Relaxed point defects in YScO3 (Ibca)

Each is one defect in a periodic cell, named by the atoms that it adds and removes. Nearby atoms may have rearranged, and its site needn't be the most stable one. Unless it was free, the lattice is the bulk crystal's, which may come from another functional.

One interstitial Sc atom (O48Sc17Y16, charge +3), loosely relaxed in r2SCAN:
81
Lattice="-10.1873 0 0 0 -10.2126 0 0 0 10.2933" pbc="T T T"
Y -10.182 -7.628 0.319
Y -5.105 -2.531 0.332
O -1.805 -8.88 1.204
O -8.598 -6.34 1.191
O -3.506 -3.843 1.17
O -6.727 -1.248 1.223
O -6.205 -8.654 1.278
O -3.954 -6.597 1.296
O -9.069 -3.547 1.302
O -1.089 -1.321 1.31
O -8.94 -9.067 1.584
O -1.172 -6.128 1.61
O -6.281 -4.003 1.649
O -3.92 -1 1.575
Sc -7.596 -7.604 2.546
Sc -2.476 -7.337 2.522
Sc -2.579 -10.21 2.564
Sc -9.741 -5.11 2.565
Sc -4.781 -5.114 2.563
Sc -2.492 -2.876 2.604
Sc -7.594 -2.622 2.581
Sc -10.155 -0.009 2.564
Sc -5.653 -0.008 2.569
O -6.282 -6.222 3.478
O -1.18 -4.09 3.517
O -8.937 -1.157 3.546
O -3.938 -9.25 3.567
O -1.109 -8.885 3.805
O -9.069 -6.676 3.83
O -3.956 -3.625 3.831
O -6.731 -8.977 3.905
O -8.597 -3.883 3.938
O -6.208 -1.575 3.853
O -1.789 -1.332 3.916
O -3.508 -6.383 3.955
Y -5.105 -7.693 4.795
Y -10.182 -2.596 4.807
Y -7.632 -5.446 5.156
Y -2.571 -4.837 5.215
Y -7.589 -0.348 5.202
Y -2.458 -9.907 5.44
Y -10.156 -7.684 5.495
Y -5.076 -2.568 5.507
O -1.57 -6.389 6.335
O -6.68 -3.874 6.349
O -8.559 -8.974 6.358
O -3.958 -8.682 6.431
O -6.204 -6.665 6.425
O -1.116 -3.602 6.429
O -9.055 -1.558 6.416
O -3.488 -1.284 6.397
O -8.991 -6.232 6.79
O -3.899 -4.021 6.81
O -6.264 -1.133 6.816
O -1.127 -9.066 6.911
Sc -7.625 -7.643 7.714
Sc -2.543 -7.597 7.722
Sc -5.483 -5.114 7.71
Sc -0.331 -5.113 7.711
Sc -7.628 -2.583 7.713
Sc -2.541 -2.629 7.699
Sc -9.728 -0.004 7.714
Sc -4.754 -0.004 7.707
O -1.126 -1.16 8.509
O -6.262 -9.096 8.608
O -3.899 -6.203 8.615
O -8.992 -3.996 8.628
O -3.491 -8.944 9.024
O -9.055 -8.665 9.008
O -1.115 -6.623 8.99
O -6.2 -3.562 8.996
O -3.958 -1.537 8.99
O -6.68 -6.351 9.075
O -1.568 -3.835 9.086
O -8.558 -1.249 9.065
Y -5.076 -7.658 9.917
Y -10.149 -2.543 9.927
Y -2.454 -0.315 9.982
Y -7.592 -9.875 10.223
Y -2.564 -5.39 10.207
Y -7.636 -4.775 10.265

One interstitial Sc atom (O48Sc17Y16, charge +1), loosely relaxed in r2SCAN:
81
Lattice="-10.1873 0 0 0 -10.2126 0 0 0 10.2933" pbc="T T T"
Y -0.016 -7.687 0.323
Y -5.108 -2.481 0.341
O -1.756 -8.931 1.241
O -8.583 -6.312 1.195
O -3.53 -3.83 1.183
O -6.779 -1.248 1.219
O -6.233 -8.618 1.295
O -3.94 -6.608 1.31
O -9.091 -3.539 1.289
O -1.36 -1.492 1.394
O -4.07 -0.782 1.439
O -1.151 -6.133 1.611
O -6.283 -3.998 1.641
O -8.902 -8.953 1.722
Sc -0.009 -0.012 2.43
Sc -5.693 -10.2 2.571
Sc -7.601 -7.567 2.563
Sc -2.423 -7.384 2.552
Sc -9.734 -5.108 2.56
Sc -4.774 -5.11 2.569
Sc -2.439 -2.89 2.618
Sc -7.629 -2.605 2.575
Sc -2.634 -0.045 2.578
O -6.262 -6.192 3.518
O -1.157 -4.123 3.548
O -8.973 -1.162 3.479
O -4.041 -9.417 3.714
O -1.213 -8.831 3.807
O -3.97 -3.64 3.849
O -6.765 -8.942 3.937
O -9.082 -6.641 3.855
O -8.592 -3.876 3.943
O -6.246 -1.58 3.851
O -3.495 -6.414 3.976
O -1.786 -1.352 4.001
Y -5.099 -7.714 4.809
Y -0.009 -2.571 4.81
Y -7.627 -5.432 5.167
Y -2.572 -4.84 5.221
Y -7.642 -0.341 5.173
Y -2.453 -9.918 5.451
Y -10.16 -7.685 5.5
Y -5.076 -2.548 5.496
O -6.67 -3.86 6.346
O -8.562 -8.966 6.37
O -6.177 -6.643 6.43
O -1.567 -6.384 6.352
O -1.107 -3.623 6.434
O -9.06 -1.555 6.412
O -3.512 -1.278 6.415
O -3.955 -8.667 6.477
O -8.99 -6.216 6.794
O -3.908 -4.029 6.799
O -6.27 -1.099 6.786
O -1.126 -9.042 6.94
Sc -7.599 -7.643 7.721
Sc -2.541 -7.595 7.742
Sc -5.473 -5.099 7.719
Sc -0.33 -5.1 7.733
Sc -7.628 -2.555 7.694
Sc -2.54 -2.623 7.714
Sc -4.755 -0.01 7.737
Sc -9.738 -10.181 7.774
O -1.139 -1.214 8.423
O -6.264 -9.106 8.642
O -3.895 -6.188 8.642
O -8.997 -3.954 8.634
O -3.484 -8.934 9.049
O -8.974 -8.551 8.993
O -1.117 -6.619 9.009
O -6.193 -3.538 8.997
O -3.93 -1.55 8.986
O -8.498 -1.228 9.011
O -6.66 -6.332 9.085
O -1.556 -3.829 9.11
Y -5.077 -7.67 9.94
Y -10.143 -2.454 9.946
Y -2.381 -0.286 9.992
Y -2.552 -5.382 10.237
Y -7.681 -9.858 10.283
Y -7.64 -4.757 10.26

One interstitial Sc atom (O48Sc17Y16, charge -1, atomic moments summing to 1.2 μB), relaxed in r2SCAN:
81
Lattice="-10.1873 0 0 0 -10.2126 0 0 0 10.2933" pbc="T T T"
Y -7.623 -4.782 0.02
Y -2.586 -0.281 0.001
Y -2.478 -5.4 0.076
Y -5.103 -2.536 0.346
Y -0.024 -7.657 0.363
O -1.609 -8.968 1.231
O -6.439 -8.46 1.215
O -8.667 -6.291 1.202
O -3.591 -3.902 1.187
O -1.008 -1.41 1.221
O -6.677 -1.162 1.214
O -3.992 -6.631 1.336
O -8.925 -3.438 1.293
O -9.043 -9.079 1.665
O -6.271 -3.965 1.688
O -3.855 -1.189 1.662
O -1.233 -6.331 1.763
Sc -2.129 -2.884 2.226
Sc -5.599 -9.958 2.359
Sc -9.865 -5.004 2.482
Sc -0.371 -10.173 2.574
Sc -2.557 -7.697 2.571
Sc -7.739 -7.58 2.584
Sc -4.749 -5.111 2.585
Sc -7.631 -2.539 2.57
O -6.294 -6.2 3.507
O -8.961 -1.062 3.511
O -3.922 -9.383 3.631
O -1.129 -4.051 3.608
Sc -3.787 -1.371 3.645
O -1.705 -1.263 3.822
O -6.734 -8.918 3.872
O -1.124 -8.669 3.911
O -9.104 -6.603 3.869
O -4.012 -3.516 3.904
O -5.963 -1.457 3.89
O -3.525 -6.392 3.967
O -8.53 -3.784 3.962
Y -5.089 -7.71 4.802
Y -0.025 -2.459 4.835
Y -7.669 -5.437 5.139
Y -7.583 -0.323 5.142
Y -2.563 -4.78 5.157
Y -2.309 -9.83 5.397
Y -10.151 -7.611 5.536
Y -5.25 -2.709 5.704
O -3.562 -1.296 6.13
O -8.547 -8.978 6.332
O -6.205 -6.69 6.432
O -1.594 -6.313 6.362
O -1.115 -3.565 6.418
O -8.927 -1.631 6.436
O -3.923 -8.658 6.456
O -6.789 -3.96 6.487
O -8.989 -6.211 6.826
O -3.934 -4.051 6.824
O -6.285 -1.139 6.865
O -1.127 -8.919 6.993
Sc -9.847 -0.075 7.647
Sc -4.735 -10.187 7.711
Sc -7.65 -7.669 7.736
Sc -0.396 -5.091 7.719
Sc -2.507 -2.516 7.66
Sc -2.545 -7.571 7.768
Sc -5.48 -5.187 7.788
Sc -7.694 -2.57 7.796
O -6.272 -9.119 8.622
O -1.221 -1.119 8.616
O -3.908 -6.2 8.687
O -9.016 -4.036 8.677
O -3.99 -1.512 8.938
O -3.447 -8.949 9.023
O -9.077 -8.645 8.988
O -1.106 -6.595 9.031
O -1.684 -3.86 8.969
O -6.197 -3.589 9.038
O -6.695 -6.375 9.1
O -8.624 -1.267 9.097
Y -0.071 -2.629 9.946
Y -5.042 -7.703 9.971
Y -7.72 -9.864 10.246

One interstitial Sc atom (O48Sc17Y16, charge -3, atomic moments summing to 1.2 μB), loosely relaxed in r2SCAN:
81
Lattice="-10.1873 0 0 0 -10.2126 0 0 0 10.2933" pbc="T T T"
Y -7.624 -4.784 0.029
Y -2.608 -0.279 0.021
Y -2.467 -5.378 0.1
Y -5.097 -2.52 0.343
Y -0.031 -7.649 0.37
O -1.621 -8.967 1.232
O -6.442 -8.487 1.205
O -8.67 -6.297 1.199
O -3.61 -3.894 1.18
O -1.02 -1.409 1.235
O -6.673 -1.165 1.208
O -3.992 -6.644 1.336
O -8.904 -3.436 1.301
O -9.061 -9.104 1.648
O -6.27 -3.961 1.67
O -3.852 -1.201 1.696
O -1.24 -6.341 1.782
Sc -5.601 -9.978 2.34
Sc -2.169 -2.871 2.257
Sc -9.878 -4.973 2.478
Sc -0.383 -10.174 2.586
Sc -2.583 -7.685 2.562
Sc -7.745 -7.604 2.582
Sc -7.603 -2.567 2.619
Sc -4.795 -5.047 2.664
O -6.312 -6.313 3.406
O -8.959 -1.075 3.503
O -3.935 -9.342 3.6
O -1.128 -4.037 3.621
Sc -3.797 -1.303 3.724
O -3.858 -3.413 3.848
O -1.724 -1.233 3.796
O -6.745 -8.953 3.874
O -1.135 -8.642 3.917
O -9.093 -6.605 3.872
O -5.975 -1.452 3.881
O -3.532 -6.381 3.978
O -8.586 -3.795 3.961
Y -5.093 -7.717 4.784
Y -0.064 -2.411 4.863
Y -7.586 -5.4 5.068
Y -7.598 -0.34 5.146
Y -2.559 -4.781 5.159
Y -2.266 -9.817 5.417
Y -10.117 -7.612 5.54
Y -5.293 -2.8 5.632
O -3.617 -1.269 6.053
O -8.523 -8.986 6.346
O -6.197 -6.706 6.418
O -1.581 -6.321 6.355
O -1.092 -3.606 6.411
O -8.887 -1.691 6.43
O -3.925 -8.659 6.458
O -6.83 -3.988 6.566
O -8.976 -6.205 6.818
O -3.943 -4.046 6.795
O -6.275 -1.173 6.851
O -1.114 -8.888 7.026
Sc -2.453 -2.449 7.597
Sc -9.904 -0.137 7.595
Sc -7.657 -7.657 7.738
Sc -0.386 -5.093 7.727
Sc -4.742 -0.001 7.695
Sc -2.545 -7.565 7.769
Sc -5.484 -5.188 7.78
Sc -7.678 -2.572 7.815
O -6.265 -9.127 8.605
O -3.91 -6.197 8.691
O -9.021 -4.049 8.704
O -1.222 -1.104 8.689
O -1.691 -3.846 8.948
O -3.982 -1.503 8.922
O -3.433 -8.947 9.022
O -9.049 -8.588 9.015
O -1.111 -6.59 9.042
O -6.677 -6.377 9.104
O -6.178 -3.601 9.062
O -8.632 -1.28 9.113
Y -5.03 -7.717 9.979
Y -0.086 -2.655 9.979
Y -7.72 -9.868 10.226

One interstitial Sc atom (O48Sc17Y16, charge -2, atomic moments summing to 1.8 μB), loosely relaxed in r2SCAN:
81
Lattice="-10.1873 0 0 0 -10.2126 0 0 0 10.2933" pbc="T T T"
Y -7.626 -4.783 0.029
Y -2.6 -0.28 0.013
Y -2.479 -5.391 0.105
Y -0.032 -7.662 0.364
Y -5.1 -2.537 0.351
O -1.618 -8.973 1.238
O -6.442 -8.487 1.199
O -8.675 -6.302 1.191
O -3.603 -3.894 1.185
O -1.026 -1.419 1.232
O -6.673 -1.168 1.212
O -3.987 -6.644 1.343
O -8.913 -3.431 1.298
O -9.055 -9.106 1.641
O -6.275 -3.964 1.676
O -3.852 -1.194 1.69
O -1.233 -6.345 1.773
Sc -5.591 -9.97 2.345
Sc -2.154 -2.883 2.256
Sc -9.876 -4.988 2.471
Sc -0.373 -10.178 2.577
Sc -2.576 -7.683 2.57
Sc -7.742 -7.601 2.58
Sc -7.595 -2.564 2.607
Sc -4.794 -5.051 2.668
O -6.307 -6.318 3.406
O -8.956 -1.059 3.531
O -3.909 -9.353 3.621
O -1.122 -4.054 3.619
Sc -3.782 -1.334 3.703
O -3.853 -3.424 3.849
O -1.69 -1.241 3.828
O -6.734 -8.95 3.869
O -1.105 -8.667 3.918
O -9.083 -6.607 3.864
O -5.949 -1.435 3.876
O -3.524 -6.384 3.985
O -8.589 -3.789 3.955
Y -5.091 -7.717 4.785
Y -0.029 -2.46 4.839
Y -7.583 -5.4 5.064
Y -2.558 -4.775 5.162
Y -7.578 -0.327 5.151
Y -2.287 -9.809 5.41
Y -10.126 -7.582 5.531
Y -5.294 -2.794 5.636
O -3.578 -1.29 6.074
O -8.545 -8.977 6.33
O -6.201 -6.703 6.421
O -1.584 -6.306 6.366
O -1.118 -3.559 6.426
O -8.936 -1.626 6.447
O -3.92 -8.66 6.451
O -6.842 -3.977 6.563
O -8.975 -6.195 6.828
O -3.946 -4.043 6.817
O -6.282 -1.174 6.849
O -1.113 -8.904 6.998
Sc -2.524 -2.511 7.647
Sc -4.745 -10.203 7.69
Sc -7.653 -7.651 7.722
Sc -0.387 -5.086 7.724
Sc -9.854 -0.076 7.655
Sc -2.546 -7.561 7.772
Sc -5.493 -5.187 7.791
Sc -7.689 -2.57 7.806
O -6.268 -9.127 8.604
O -1.233 -1.113 8.625
O -3.91 -6.201 8.683
O -9.027 -4.034 8.698
O -3.997 -1.505 8.932
O -3.439 -8.948 9.018
O -9.075 -8.64 8.985
O -1.111 -6.59 9.037
O -1.705 -3.854 8.962
O -6.695 -6.378 9.1
O -6.196 -3.589 9.06
O -8.643 -1.266 9.106
Y -5.036 -7.705 9.979
Y -0.087 -2.639 9.962
Y -7.719 -9.872 10.238

One interstitial Sc atom (O48Sc17Y16, atomic moments summing to 0.7 μB), loosely relaxed in r2SCAN:
81
Lattice="-10.1873 0 0 0 -10.2126 0 0 0 10.2933" pbc="T T T"
Y -7.628 -4.773 0.012
Y -2.482 -5.413 0.068
Y -5.107 -2.54 0.342
Y -0.022 -7.661 0.373
O -1.608 -8.973 1.232
O -6.418 -8.46 1.223
O -8.662 -6.294 1.195
O -3.589 -3.905 1.183
O -1.015 -1.417 1.236
O -6.673 -1.166 1.224
O -3.983 -6.637 1.33
O -8.934 -3.441 1.291
O -9.035 -9.083 1.671
O -1.226 -6.326 1.75
O -6.273 -3.967 1.681
O -3.857 -1.179 1.653
Sc -2.106 -2.917 2.215
Sc -5.593 -9.965 2.381
Sc -9.849 -5.027 2.481
Sc -0.363 -10.177 2.578
Sc -2.547 -7.682 2.56
Sc -7.731 -7.578 2.579
Sc -4.749 -5.114 2.581
Sc -7.618 -2.541 2.556
O -6.294 -6.199 3.503
O -8.958 -1.074 3.523
O -3.92 -9.382 3.641
O -1.124 -4.081 3.612
Sc -3.778 -1.421 3.609
O -6.74 -8.915 3.879
O -1.115 -8.674 3.903
O -9.103 -6.601 3.865
O -8.535 -3.8 3.947
O -4.023 -3.534 3.914
O -5.951 -1.453 3.893
O -1.659 -1.251 3.917
O -3.521 -6.399 3.964
Y -5.106 -7.691 4.796
Y -10.17 -2.534 4.801
Y -7.661 -5.44 5.135
Y -7.596 -0.308 5.144
Y -2.572 -4.785 5.167
Y -2.396 -9.785 5.343
Y -10.149 -7.616 5.527
Y -5.246 -2.692 5.713
O -3.535 -1.286 6.172
O -8.544 -8.963 6.351
O -6.208 -6.673 6.435
O -1.592 -6.333 6.365
O -1.127 -3.545 6.417
O -9.06 -1.522 6.441
O -3.939 -8.644 6.452
O -6.812 -3.93 6.468
O -8.99 -6.207 6.824
O -3.94 -4.04 6.843
O -1.114 -9.025 6.912
O -6.314 -1.135 6.86
Sc -4.734 -10.189 7.719
Sc -7.632 -7.65 7.733
Sc -0.396 -5.094 7.717
Sc -2.542 -2.548 7.693
Sc -9.792 -0.006 7.747
Sc -2.543 -7.582 7.771
Sc -5.487 -5.176 7.788
Sc -7.718 -2.558 7.784
O -6.269 -9.113 8.623
O -1.213 -1.116 8.586
O -3.899 -6.211 8.665
O -9.024 -4.019 8.662
O -3.99 -1.522 8.946
O -3.444 -8.959 9.017
O -9.072 -8.657 8.999
O -1.1 -6.616 9.021
O -1.679 -3.869 8.979
O -6.223 -3.562 9.02
O -6.686 -6.364 9.101
O -8.619 -1.247 9.106
Y -0.068 -2.62 9.94
Y -5.037 -7.698 9.965
Y -7.692 -9.858 10.273
Y -2.577 -0.284 10.29

One interstitial Sc atom (O48Sc17Y16, charge +2, atomic moments summing to 0.8 μB), loosely relaxed in r2SCAN:
81
Lattice="-10.1873 0 0 0 -10.2126 0 0 0 10.2933" pbc="T T T"
Y -10.186 -7.63 0.331
Y -5.105 -2.498 0.349
O -1.697 -8.924 1.177
O -8.589 -6.326 1.202
O -3.503 -3.81 1.186
O -6.772 -1.251 1.224
O -6.233 -8.626 1.291
O -3.946 -6.607 1.308
O -9.082 -3.546 1.3
O -1.193 -1.406 1.343
O -4.039 -0.814 1.444
O -8.94 -9.049 1.626
O -1.161 -6.129 1.618
O -6.275 -3.997 1.654
Sc -2.443 -7.399 2.538
Sc -5.678 -10.206 2.573
Sc -0.031 -10.204 2.567
Sc -7.611 -7.595 2.559
Sc -9.744 -5.106 2.575
Sc -4.763 -5.106 2.573
Sc -2.435 -2.823 2.613
Sc -7.615 -2.611 2.589
Sc -2.619 -0.009 2.574
O -6.275 -6.21 3.498
O -1.158 -4.088 3.534
O -8.949 -1.154 3.52
O -4.029 -9.376 3.691
O -1.179 -8.819 3.812
O -9.08 -6.663 3.846
O -3.95 -3.612 3.84
O -6.772 -8.955 3.925
O -8.589 -3.88 3.946
O -6.232 -1.579 3.854
O -3.499 -6.402 3.964
O -1.722 -1.304 3.984
Y -5.104 -7.711 4.8
Y 0.001 -2.578 4.816
Y -7.637 -5.441 5.163
Y -2.567 -4.827 5.203
Y -7.612 -0.347 5.191
Y -2.467 -9.907 5.441
Y -10.165 -7.673 5.505
Y -5.077 -2.551 5.5
O -8.568 -8.972 6.365
O -6.201 -6.658 6.435
O -1.574 -6.375 6.351
O -6.683 -3.864 6.358
O -1.118 -3.599 6.438
O -9.051 -1.557 6.43
O -3.501 -1.278 6.406
O -3.96 -8.661 6.468
O -8.995 -6.225 6.803
O -3.908 -4.021 6.803
O -6.272 -1.115 6.814
O -1.133 -9.048 6.931
Sc -9.735 -10.211 7.722
Sc -7.629 -7.642 7.72
Sc -2.548 -7.589 7.738
Sc -5.485 -5.103 7.721
Sc -0.341 -5.103 7.72
Sc -7.629 -2.567 7.718
Sc -2.55 -2.621 7.706
Sc -4.758 0 7.717
O -1.134 -1.163 8.51
O -6.269 -9.093 8.625
O -3.906 -6.186 8.636
O -8.996 -3.983 8.641
O -3.497 -8.929 9.04
O -9.049 -8.649 9.011
O -1.118 -6.609 9.005
O -6.203 -3.544 9.007
O -3.96 -1.547 8.974
O -6.684 -6.343 9.082
O -1.575 -3.837 9.092
O -8.569 -1.238 9.075
Y -5.079 -7.655 9.938
Y -10.169 -2.534 9.936
Y -2.464 -0.302 10.001
Y -7.609 -9.863 10.245
Y -2.568 -5.383 10.24
Y -7.631 -4.764 10.279
